Relaxed crystal structures

NdEuMn4Ge4 (P4/mmm), relaxed in r2SCAN:
{"group": "P4/mmm", "cell": {"a": 4.198, "c": 10.841}, "sites": [["Nd", "1a", 0, 0, 0], ["Eu", "1d", 0.5, 0.5, 0.5], ["Mn", "4i", 0, 0.5, 0.2483], ["Ge", "2g", 0, 0, 0.3806], ["Ge", "2h", 0.5, 0.5, 0.1178]]}

NdSmMn4Ge4 (P4/mmm), relaxed in r2SCAN:
{"group": "P4/mmm", "cell": {"a": 4.149, "c": 10.918}, "sites": [["Nd", "1a", 0, 0, 0], ["Sm", "1d", 0.5, 0.5, 0.5], ["Mn", "4i", 0, 0.5, 0.2538], ["Ge", "2g", 0, 0, 0.384], ["Ge", "2h", 0.5, 0.5, 0.119]]}

CaScMn4Si4 (P4/mmm), relaxed in r2SCAN:
{"group": "P4/mmm", "cell": {"a": 3.986, "c": 10.376}, "sites": [["Ca", "1a", 0, 0, 0], ["Sc", "1d", 0.5, 0.5, 0.5], ["Mn", "4i", 0, 0.5, 0.2557], ["Si", "2g", 0, 0, 0.3887], ["Si", "2h", 0.5, 0.5, 0.1174]]}
